Relaxed structures from a DFT study of S substituting for Si at the Σ5 (210)[001] symmetric tilt grain boundary in fluorite NiSi2

They can include metastable forms and reference structures, such as a clean host or a free molecule. Learned potentials proposed many of the starting structures, and made any amorphous part.

A periodic cell (Ni84SSi167), relaxed in r2SCAN with the first 42 atoms held:
252
Lattice="10.7722 0 0 5.3861 12.0437 0 0 0 25.7388" pbc="T T T"
Si 12.147 4.046 0.102
Si 4.014 4.057 0.12
Ni 2.696 5.966 0.09
Si 9.455 10.068 0.102
Si 12.093 10.079 0.12
Ni 10.775 11.988 0.09
Si 9.263 4.115 0.163
Si 6.57 10.136 0.163
Si 6.797 3.93 0.279
Si 14.876 9.952 0.279
Ni 10.621 0.058 0.409
Ni 7.928 6.08 0.409
Si 1.195 1.73 1.262
Si 4.316 1.717 1.298
Si 9.155 1.817 1.287
Si 12.395 7.739 1.298
Si 6.462 7.84 1.287
Si 9.274 7.751 1.262
Ni 6.696 1.787 1.36
Ni 4.003 7.809 1.36
Ni 10.716 3.628 1.915
Ni 8.023 9.65 1.915
Ni 5.268 3.761 1.99
Ni 13.347 9.783 1.99
Si 3.988 5.501 23.761
Si 6.817 5.533 23.784
Si 9.336 5.643 23.813
Si 12.13 5.596 23.805
Si 12.068 11.523 23.761
Si 9.437 11.618 23.805
Si 14.896 11.555 23.784
Si 6.643 11.665 23.813
Ni 5.478 3.757 24.126
Ni 10.667 3.772 24.136
Ni 7.974 9.794 24.136
Ni 13.557 9.779 24.126
Si 9.615 1.795 24.716
Si 6.922 7.817 24.716
Si 6.573 1.77 24.83
Si 3.88 7.792 24.83
Si 2.765 2.062 25.245
Si 10.844 8.084 25.245
Si 12.138 5.443 2.31
Si 3.981 5.639 2.293
Si 9.445 11.466 2.305
Si 12.063 11.662 2.287
Si 6.717 5.475 2.421
Si 9.37 5.472 2.357
Si 6.676 11.494 2.356
Si 14.798 11.495 2.422
Ni 2.697 1.209 3.013
Ni 10.778 7.231 3.007
Ni 8.149 1.217 3.22
Ni 5.454 7.239 3.22
Si 6.712 2.991 3.596
Si 12.111 3.011 3.647
Si 9.418 9.028 3.644
Si 14.792 9.017 3.598
Si 4.005 3.028 3.691
Si 9.447 3.018 3.733
Si 6.754 9.04 3.733
Si 12.088 9.048 3.69
Ni 10.738 10.886 4.137
Ni 8.098 4.841 4.195
Ni 2.655 4.865 4.154
Ni 5.405 10.864 4.198
Si 1.384 0.582 4.83
Si 4.027 0.603 4.824
Si 9.456 6.613 4.826
Si 12.1 6.633 4.825
Si 6.727 0.577 4.873
Si 9.459 0.578 4.902
Si 4.029 6.605 4.877
Si 6.763 6.598 4.903
Ni 5.372 2.379 5.479
Ni 10.826 2.385 5.495
Ni 8.132 8.4 5.496
Ni 13.452 8.407 5.486
Si 4.026 4.213 5.99
Si 6.728 4.19 5.986
Si 9.443 4.205 6.005
Si 12.14 4.228 6.013
Si 6.758 10.219 6.006
Si 9.462 10.231 5.993
Si 12.104 10.242 5.984
Si 14.822 10.207 5.995
Ni 10.778 6.008 6.62
Ni 8.117 11.992 6.627
Ni 5.374 5.967 6.672
Ni 13.468 11.985 6.671
Si 1.388 1.711 7.208
Si 9.437 1.74 7.248
Si 6.747 7.755 7.247
Si 6.731 1.747 7.268
Si 4.061 1.763 7.292
Si 4.044 7.785 7.278
Si 9.451 7.785 7.264
Si 12.144 7.798 7.295
Ni 8.079 3.577 7.741
Ni 2.729 3.604 7.764
Ni 5.416 9.595 7.756
Ni 10.791 9.622 7.774
Si 9.458 5.357 8.427
Si 12.134 5.46 8.408
Si 6.765 11.381 8.429
Si 9.436 11.396 8.441
Si 6.73 5.334 8.461
Si 4.074 5.353 8.516
Si 14.81 11.34 8.466
Si 12.161 11.366 8.501
Ni 10.759 1.071 9.028
Ni 8.094 7.121 9.027
Ni 5.418 1.111 9.08
Ni 13.505 7.174 9.095
S 1.32 2.926 9.503
Si 9.375 2.923 9.54
Si 6.766 8.943 9.541
Si 6.77 2.939 9.636
Si 4.096 8.975 9.649
Si 9.422 8.984 9.557
Si 12.12 9.004 9.65
Si 4.118 2.98 9.66
Ni 10.784 4.785 10.248
Ni 8.089 10.768 10.244
Ni 5.451 4.733 10.28
Ni 13.507 10.742 10.273
Si 6.711 0.417 10.947
Si 9.5 0.396 10.943
Si 4.077 0.521 10.88
Si 6.84 6.413 10.948
Si 9.349 6.508 10.915
Si 12.186 6.543 10.899
Si 1.227 0.433 11.005
Si 4.038 6.454 10.953
Ni 2.581 2.275 11.232
Ni 8.159 2.244 11.287
Ni 5.5 8.27 11.276
Ni 10.682 8.284 11.26
Si 9.262 4.21 11.847
Si 6.564 10.219 11.867
Si 12.288 4.306 12.028
Si 9.579 10.272 11.963
Si 5.328 3.962 12.38
Si 13.392 9.987 12.38
Ni 5.356 0.067 12.958
Si 9.591 1.906 13.035
Si 4.04 1.978 12.956
Si 6.693 1.972 12.985
Ni 13.485 6.104 13.03
Si 6.905 7.918 13.045
Si 4.021 8.014 12.978
Si 12.145 7.992 12.994
Si 1.268 2.113 13.132
Si 9.366 8.108 13.152
Ni 8.244 5.953 13.277
Ni 5.55 11.975 13.307
Si 6.894 4.288 14.137
Si 14.963 10.31 14.14
Si 9.718 4.204 14.16
Si 3.775 4.303 14.172
Si 7.012 10.218 14.172
Ni 9.462 10.257 14.231
Si 11.837 10.336 14.165
Ni 12.167 4.246 14.273
Ni 2.811 2.259 14.839
Ni 8.146 2.393 14.79
Ni 5.452 8.415 14.793
Ni 10.89 8.288 14.862
Si 4.094 0.384 15.157
Si 9.488 0.548 15.232
Si 6.715 0.581 15.181
Si 12.173 6.416 15.185
Si 4.026 6.601 15.184
Si 6.789 6.565 15.232
Si 1.367 0.55 15.297
Si 9.442 6.569 15.296
Ni 5.385 4.808 15.887
Ni 13.459 10.835 15.885
Ni 10.698 4.809 16.108
Ni 8.016 10.826 16.1
Si 1.369 3.028 16.465
Si 6.747 3.012 16.521
Si 4.049 9.035 16.519
Si 9.447 9.049 16.472
Si 4.071 2.987 16.553
Si 9.405 3.004 16.612
Si 6.713 9.029 16.613
Si 12.153 9.014 16.564
Ni 5.426 1.155 17.014
Ni 13.509 7.179 17.023
Ni 10.757 1.18 17.072
Ni 8.059 7.202 17.07
Si 4.06 5.412 17.701
Si 6.7 5.431 17.709
Si 12.137 11.435 17.703
Si 9.439 11.464 17.749
Si 14.778 11.457 17.706
Si 9.388 5.444 17.783
Si 12.13 5.443 17.753
Si 6.701 11.466 17.777
Ni 2.709 3.636 18.35
Ni 8.021 3.638 18.378
Ni 5.327 9.665 18.373
Ni 10.787 9.658 18.358
Si 1.342 1.836 18.867
Si 4.059 1.804 18.855
Si 6.705 1.797 18.872
Si 9.405 1.819 18.88
Si 4.016 7.821 18.875
Si 6.709 7.841 18.879
Si 12.138 7.826 18.861
Si 9.42 7.857 18.868
Ni 8.061 0.029 19.51
Ni 2.699 0.058 19.543
Ni 5.369 6.05 19.511
Ni 10.776 6.08 19.546
Si 6.704 4.264 20.142
Si 9.413 4.288 20.121
Si 12.121 4.268 20.145
Si 6.721 10.312 20.119
Si 9.427 10.291 20.148
Si 14.783 10.288 20.14
Si 4.022 4.252 20.159
Si 12.102 10.274 20.162
Ni 5.372 2.42 20.644
Ni 10.749 2.453 20.628
Ni 13.453 8.443 20.646
Ni 8.054 8.474 20.627
Si 6.727 0.643 21.309
Si 1.351 0.701 21.335
Si 9.402 0.662 21.298
Si 4.035 6.665 21.309
Si 6.71 6.683 21.299
Si 9.428 6.723 21.337
Si 4.007 0.675 21.371
Si 12.086 6.698 21.372
Ni 2.678 4.902 21.948
Ni 8.073 4.926 21.903
Ni 5.38 10.949 21.902
Ni 10.757 10.924 21.95
Si 6.744 3.057 22.427
Si 9.397 3.097 22.411
Si 6.703 9.12 22.41
Si 14.824 9.079 22.427
Si 4.041 3.05 22.51
Si 12.079 3.087 22.509
Si 9.386 9.109 22.509
Si 12.12 9.072 22.511
Ni 2.654 1.31 23.137
Ni 8.07 1.268 23.11
Ni 5.377 7.29 23.111
Ni 10.733 7.332 23.137

A periodic cell (Ni84SSi167), relaxed in r2SCAN with the first 42 atoms held:
252
Lattice="10.7722 0 0 5.3861 12.0437 0 0 0 25.7388" pbc="T T T"
Si 12.147 4.046 0.102
Si 4.014 4.057 0.12
Ni 2.696 5.966 0.09
Si 9.455 10.068 0.102
Si 12.093 10.079 0.12
Ni 10.775 11.988 0.09
Si 9.263 4.115 0.163
Si 6.57 10.136 0.163
Si 6.797 3.93 0.279
Si 14.876 9.952 0.279
Ni 10.621 0.058 0.409
Ni 7.928 6.08 0.409
Si 1.195 1.73 1.262
Si 4.316 1.717 1.298
Si 9.155 1.817 1.287
Si 12.395 7.739 1.298
Si 6.462 7.84 1.287
Si 9.274 7.751 1.262
Ni 6.696 1.787 1.36
Ni 4.003 7.809 1.36
Ni 10.716 3.628 1.915
Ni 8.023 9.65 1.915
Ni 5.268 3.761 1.99
Ni 13.347 9.783 1.99
Si 3.988 5.501 23.761
Si 6.817 5.533 23.784
Si 9.336 5.643 23.813
Si 12.13 5.596 23.805
Si 12.068 11.523 23.761
Si 9.437 11.618 23.805
Si 14.896 11.555 23.784
Si 6.643 11.665 23.813
Ni 5.478 3.757 24.126
Ni 10.667 3.772 24.136
Ni 7.974 9.794 24.136
Ni 13.557 9.779 24.126
Si 9.615 1.795 24.716
Si 6.922 7.817 24.716
Si 6.573 1.77 24.83
Si 3.88 7.792 24.83
Si 2.765 2.062 25.245
Si 10.844 8.084 25.245
Si 12.136 5.446 2.308
Si 3.984 5.643 2.291
Si 9.447 11.465 2.31
Si 12.061 11.662 2.291
Si 6.718 5.475 2.424
Si 9.37 5.473 2.36
Si 6.674 11.493 2.362
Si 14.798 11.495 2.425
Ni 2.699 1.207 3.012
Ni 10.775 7.233 3.017
Ni 8.148 1.216 3.227
Ni 5.458 7.243 3.223
Si 6.713 2.994 3.596
Si 12.113 3.01 3.643
Si 14.789 9.015 3.601
Si 4.005 3.029 3.689
Si 9.447 3.02 3.731
Si 6.758 9.041 3.742
Si 9.415 9.032 3.654
Si 12.088 9.051 3.695
Ni 2.655 4.871 4.144
Ni 8.098 4.843 4.198
Ni 5.402 10.861 4.204
Ni 10.736 10.887 4.15
Si 1.381 0.584 4.833
Si 4.02 0.605 4.831
Si 9.455 6.614 4.839
Si 12.097 6.631 4.835
Si 6.726 0.577 4.886
Si 9.455 0.574 4.912
Si 4.035 6.605 4.878
Si 6.769 6.606 4.907
Ni 5.371 2.385 5.48
Ni 10.832 2.384 5.489
Ni 8.135 8.409 5.517
Ni 13.451 8.402 5.489
Si 4.028 4.225 5.983
Si 6.736 4.188 5.992
Si 9.449 4.202 6.005
Si 12.14 4.23 5.995
Si 6.743 10.221 6.022
Si 9.46 10.243 6.013
Si 12.101 10.234 5.996
Si 14.817 10.202 6.004
Ni 10.782 5.997 6.643
Ni 8.096 12.007 6.637
Ni 5.391 5.973 6.675
Ni 13.46 11.978 6.699
Si 9.441 1.739 7.233
Si 1.384 1.76 7.25
Si 4.045 1.773 7.28
Si 6.724 1.752 7.272
Si 4.033 7.772 7.287
Si 6.748 7.763 7.27
Si 9.451 7.784 7.288
Si 12.137 7.79 7.299
Ni 8.101 3.566 7.75
Ni 2.705 3.613 7.759
Ni 5.394 9.589 7.784
Ni 10.794 9.621 7.798
Si 9.44 5.364 8.429
Si 12.117 5.381 8.44
Si 6.761 11.372 8.432
Si 9.419 11.39 8.445
Si 6.736 5.326 8.465
Si 4.072 5.351 8.496
Si 14.806 11.343 8.493
Si 12.14 11.372 8.528
Ni 10.798 1.111 9.001
Ni 5.371 1.13 9.067
Ni 8.09 7.119 9.061
Ni 13.476 7.129 9.082
Si 9.453 2.929 9.53
Si 1.337 2.979 9.538
Si 6.754 2.949 9.621
Si 4.023 2.984 9.633
Si 6.741 8.927 9.576
Si 9.437 8.969 9.594
Si 4.048 8.962 9.667
Si 12.138 8.994 9.665
Ni 10.768 4.755 10.235
Ni 5.422 4.722 10.258
Ni 8.083 10.745 10.251
Ni 13.491 10.778 10.316
Si 1.262 0.476 10.906
Si 4.06 0.517 10.891
Si 6.67 0.503 10.908
Si 9.521 0.476 10.858
Si 4.021 6.429 10.948
Si 6.801 6.427 10.946
Si 9.368 6.534 10.935
Si 12.177 6.522 10.91
Ni 2.583 2.255 11.238
Ni 8.164 2.27 11.253
Ni 5.431 8.278 11.308
Ni 10.746 8.295 11.303
Si 9.234 4.221 11.842
Si 6.489 10.267 11.857
Si 12.234 4.204 11.951
Si 9.614 10.278 11.96
Si 5.303 3.958 12.365
S 13.41 10.772 12.573
Ni 2.699 5.913 12.918
Ni 5.296 0.102 12.983
Si 9.567 1.899 13.025
Si 4.029 1.994 12.982
Si 6.693 1.975 12.973
Si 3.923 7.941 13.006
Si 6.911 7.929 13.026
Si 12.286 7.964 13.009
Si 9.335 8.114 13.143
Si 1.316 2.07 13.159
Ni 8.246 5.928 13.244
Ni 5.602 12.035 13.345
Si 6.876 4.285 14.12
Si 7.055 10.23 14.143
Si 11.838 10.338 14.128
Si 14.985 10.331 14.084
Si 9.706 4.174 14.15
Ni 12.13 4.182 14.236
Si 3.774 4.264 14.194
Ni 9.463 10.253 14.225
Ni 8.133 2.383 14.784
Ni 10.929 8.292 14.817
Ni 5.434 8.431 14.762
Ni 2.818 2.26 14.883
Si 12.188 6.376 15.103
Si 4.087 0.384 15.167
Si 9.492 0.543 15.228
Si 6.707 0.575 15.172
Si 4.027 6.585 15.153
Si 6.793 6.575 15.206
Si 1.386 0.543 15.324
Si 9.451 6.584 15.264
Ni 5.389 4.818 15.879
Ni 13.462 10.824 15.851
Ni 10.693 4.82 16.08
Ni 8.026 10.812 16.103
Si 9.476 9.046 16.447
Si 1.356 3.031 16.468
Si 6.742 3.011 16.513
Si 4.044 9.027 16.509
Si 4.083 2.995 16.572
Si 9.404 3.004 16.599
Si 6.697 9.03 16.59
Si 12.161 9.007 16.556
Ni 5.428 1.15 17.012
Ni 8.067 7.212 17.039
Ni 13.503 7.158 16.995
Ni 10.753 1.18 17.072
Si 4.061 5.411 17.698
Si 6.71 5.439 17.697
Si 12.124 5.437 17.737
Si 12.143 11.428 17.686
Si 14.775 11.449 17.689
Si 9.388 5.448 17.767
Si 6.701 11.458 17.773
Si 9.443 11.457 17.752
Ni 2.705 3.635 18.354
Ni 8.022 3.638 18.366
Ni 5.323 9.66 18.368
Ni 10.794 9.654 18.354
Si 12.143 7.818 18.846
Si 1.34 1.833 18.868
Si 4.056 1.798 18.856
Si 6.709 1.796 18.868
Si 9.403 1.818 18.877
Si 4.01 7.815 18.858
Si 6.715 7.844 18.863
Si 9.42 7.857 18.855
Ni 8.062 0.024 19.5
Ni 2.696 0.053 19.542
Ni 5.374 6.052 19.501
Ni 10.774 6.078 19.536
Si 6.706 4.264 20.134
Si 9.412 4.287 20.114
Si 12.119 4.269 20.143
Si 6.715 10.306 20.114
Si 9.432 10.287 20.142
Si 14.784 10.284 20.137
Si 4.024 4.254 20.157
Si 12.103 10.271 20.161
Ni 5.373 2.419 20.64
Ni 10.747 2.452 20.627
Ni 13.454 8.437 20.638
Ni 8.056 8.472 20.62
Si 6.728 0.64 21.303
Si 1.349 0.698 21.334
Si 9.402 0.658 21.293
Si 4.039 6.664 21.305
Si 6.709 6.684 21.294
Si 9.43 6.722 21.332
Si 4.007 0.674 21.369
Si 12.084 6.696 21.366
Ni 2.679 4.903 21.946
Ni 8.073 4.926 21.898
Ni 5.38 10.946 21.902
Ni 10.757 10.924 21.949
Si 6.744 3.058 22.424
Si 9.397 3.098 22.409
Si 6.705 9.118 22.407
Si 14.822 9.077 22.424
Si 4.041 3.05 22.508
Si 12.079 3.087 22.507
Si 9.385 9.107 22.505
Si 12.123 9.07 22.507
Ni 2.654 1.31 23.136
Ni 8.07 1.268 23.107
Ni 5.378 7.29 23.11
Ni 10.734 7.331 23.135

A periodic cell (Ni84SSi167), relaxed in r2SCAN with the first 42 atoms held:
252
Lattice="10.7722 0 0 5.3861 12.0437 0 0 0 25.7388" pbc="T T T"
Si 12.147 4.046 0.102
Si 4.014 4.057 0.12
Ni 2.696 5.966 0.09
Si 9.455 10.068 0.102
Si 12.093 10.079 0.12
Ni 10.775 11.988 0.09
Si 9.263 4.115 0.163
Si 6.57 10.136 0.163
Si 6.797 3.93 0.279
Si 14.876 9.952 0.279
Ni 10.621 0.058 0.409
Ni 7.928 6.08 0.409
Si 1.195 1.73 1.262
Si 4.316 1.717 1.298
Si 9.155 1.817 1.287
Si 12.395 7.739 1.298
Si 6.462 7.84 1.287
Si 9.274 7.751 1.262
Ni 6.696 1.787 1.36
Ni 4.003 7.809 1.36
Ni 10.716 3.628 1.915
Ni 8.023 9.65 1.915
Ni 5.268 3.761 1.99
Ni 13.347 9.783 1.99
Si 3.988 5.501 23.761
Si 6.817 5.533 23.784
Si 9.336 5.643 23.813
Si 12.13 5.596 23.805
Si 12.068 11.523 23.761
Si 9.437 11.618 23.805
Si 14.896 11.555 23.784
Si 6.643 11.665 23.813
Ni 5.478 3.757 24.126
Ni 10.667 3.772 24.136
Ni 7.974 9.794 24.136
Ni 13.557 9.779 24.126
Si 9.615 1.795 24.716
Si 6.922 7.817 24.716
Si 6.573 1.77 24.83
Si 3.88 7.792 24.83
Si 2.765 2.062 25.245
Si 10.844 8.084 25.245
Si 12.139 5.446 2.306
Si 3.99 5.646 2.29
Si 9.45 11.465 2.304
Si 12.065 11.664 2.286
Si 6.718 5.479 2.42
Si 9.375 5.475 2.359
Si 6.679 11.496 2.356
Si 14.8 11.495 2.422
Ni 2.705 1.21 3.008
Ni 10.781 7.235 3.014
Ni 8.151 1.219 3.221
Ni 5.464 7.248 3.221
Si 1.352 3.02 3.629
Si 6.719 3 3.592
Si 9.422 9.035 3.648
Si 14.798 9.021 3.595
Si 4.008 3.036 3.688
Si 9.445 3.029 3.721
Si 6.765 9.044 3.74
Si 12.094 9.053 3.695
Ni 2.662 4.879 4.143
Ni 10.741 10.892 4.144
Ni 8.099 4.852 4.196
Ni 5.412 10.866 4.199
Si 1.385 0.597 4.825
Si 4.033 0.615 4.82
Si 9.467 6.618 4.835
Si 12.109 6.643 4.832
Si 6.73 0.585 4.876
Si 9.471 0.586 4.896
Si 4.043 6.614 4.874
Si 6.774 6.616 4.906
Ni 5.379 2.393 5.48
Ni 10.841 2.407 5.461
Ni 8.151 8.411 5.512
Ni 13.47 8.412 5.487
Si 4.04 4.239 5.976
Si 6.738 4.203 5.986
Si 9.459 4.217 5.997
Si 12.153 4.238 5.994
Si 6.762 10.229 6.01
Si 12.12 10.247 5.982
Si 14.833 10.215 6.002
Si 9.469 10.253 6.004
Ni 10.8 6.008 6.641
Ni 8.106 12.023 6.626
Ni 5.393 5.989 6.676
Ni 13.477 11.994 6.675
Si 1.4 1.789 7.211
Si 9.445 1.764 7.198
Si 4.064 1.778 7.279
Si 6.748 1.765 7.261
Si 4.045 7.794 7.293
Si 6.764 7.776 7.267
Si 9.473 7.797 7.28
Si 12.152 7.804 7.292
Ni 8.107 3.588 7.74
Ni 2.725 3.622 7.759
Ni 5.424 9.604 7.782
Ni 10.818 9.633 7.77
Si 9.456 5.375 8.423
Si 12.134 5.394 8.441
Si 6.779 11.392 8.416
Si 9.467 11.415 8.41
Si 4.07 5.387 8.497
Si 6.749 5.357 8.455
Si 12.17 11.382 8.509
Si 14.823 11.357 8.473
Ni 10.806 1.132 8.934
Ni 5.418 1.139 9.062
Ni 8.114 7.146 9.058
Ni 13.471 7.167 9.097
Si 9.458 2.924 9.52
Si 1.358 2.977 9.543
Si 4.089 3.024 9.597
Si 6.741 2.996 9.595
Si 6.789 8.985 9.577
Si 9.463 9.002 9.563
Si 4.086 8.981 9.666
Si 12.131 9.02 9.667
Ni 10.78 4.741 10.227
Ni 8.155 10.795 10.204
Ni 5.428 4.789 10.259
Ni 13.513 10.763 10.298
Si 1.393 0.576 10.729
Si 9.493 0.52 10.779
Si 6.727 0.435 10.941
Si 4.115 0.548 10.887
Si 6.825 6.454 10.918
Si 9.387 6.526 10.917
Si 12.158 6.549 10.9
Si 4.04 6.522 10.956
Ni 2.695 2.338 11.222
Ni 8.105 2.296 11.216
Ni 5.517 8.332 11.299
Ni 10.701 8.317 11.313
Si 9.202 4.221 11.808
Si 12.315 4.264 11.931
Si 6.562 10.358 11.851
Si 9.597 10.304 11.98
Si 5.316 3.985 12.359
Si 13.468 10.087 12.484
Ni 0.157 0.329 12.589
Ni 13.454 6.077 12.944
Ni 5.402 0.085 12.979
Si 4.088 1.987 12.993
Si 6.711 1.989 12.97
Si 9.49 2.055 12.993
Si 3.993 8.021 13.008
Si 12.162 7.983 13.04
Si 1.409 2.134 13.138
Si 6.872 7.77 13.057
Ni 8.303 5.899 13.234
Si 9.338 8.115 13.187
S 15.111 11.062 13.845
Si 7.384 9.941 13.99
Si 9.742 4.195 14.143
Si 6.88 4.284 14.14
Ni 12.141 4.222 14.199
Si 3.779 4.324 14.164
Si 11.867 10.305 14.227
Ni 9.582 10.268 14.256
Ni 8.108 2.398 14.803
Ni 5.464 8.269 14.807
Ni 2.867 2.301 14.877
Ni 10.879 8.241 14.877
Si 4.094 0.393 15.172
Si 1.369 0.576 15.227
Si 6.683 0.565 15.206
Si 12.181 6.381 15.166
Si 3.988 6.59 15.184
Si 6.82 6.512 15.251
Si 9.433 6.546 15.305
Si 9.262 0.535 15.393
Ni 5.377 4.809 15.9
Ni 7.974 10.821 16.005
Ni 13.29 10.804 16.046
Ni 10.709 4.786 16.095
Si 1.366 2.997 16.46
Si 6.718 3.002 16.535
Si 9.437 9.045 16.482
Si 14.801 9.021 16.491
Si 4.076 3.004 16.6
Si 9.395 3.011 16.613
Si 6.675 9.019 16.577
Si 12.108 8.96 16.605
Ni 5.393 1.146 17.045
Ni 10.736 1.154 17.028
Ni 13.483 7.137 17.038
Ni 8.064 7.197 17.078
Si 4.042 5.392 17.715
Si 6.691 5.432 17.72
Si 6.687 11.437 17.735
Si 9.392 11.434 17.721
Si 14.757 11.406 17.7
Si 9.394 5.429 17.781
Si 12.116 5.416 17.764
Si 12.052 11.417 17.801
Ni 2.682 3.612 18.371
Ni 8.012 3.634 18.376
Ni 5.336 9.647 18.385
Ni 10.719 9.628 18.396
Si 1.319 1.805 18.85
Si 4.035 1.788 18.877
Si 6.702 1.785 18.88
Si 9.398 1.802 18.863
Si 4.005 7.821 18.853
Si 6.702 7.831 18.879
Si 9.39 7.828 18.894
Si 12.116 7.807 18.872
Ni 2.677 0.032 19.525
Ni 8.066 0.022 19.524
Ni 5.353 6.041 19.514
Ni 10.763 6.059 19.555
Si 6.697 4.258 20.144
Si 9.402 4.27 20.125
Si 6.707 10.293 20.122
Si 14.786 10.273 20.143
Si 4.012 4.238 20.164
Si 12.109 4.253 20.157
Si 9.39 10.274 20.172
Si 12.085 10.264 20.162
Ni 5.37 2.41 20.648
Ni 10.739 2.432 20.62
Ni 13.445 8.437 20.64
Ni 8.03 8.451 20.65
Si 6.727 0.64 21.322
Si 9.398 0.649 21.308
Si 1.343 0.686 21.329
Si 4.027 6.662 21.309
Si 6.693 6.667 21.306
Si 9.419 6.71 21.344
Si 3.996 0.664 21.356
Si 12.082 6.689 21.371
Ni 8.068 4.915 21.907
Ni 5.378 10.939 21.911
Ni 10.752 10.922 21.949
Ni 2.675 4.897 21.952
Si 6.74 3.048 22.43
Si 9.395 3.088 22.41
Si 6.692 9.113 22.421
Si 14.817 9.072 22.426
Si 4.04 3.047 22.514
Si 12.074 3.079 22.504
Si 9.379 9.102 22.512
Si 12.118 9.07 22.512
Ni 2.652 1.306 23.129
Ni 8.07 1.266 23.12
Ni 5.37 7.285 23.117
Ni 10.733 7.331 23.137
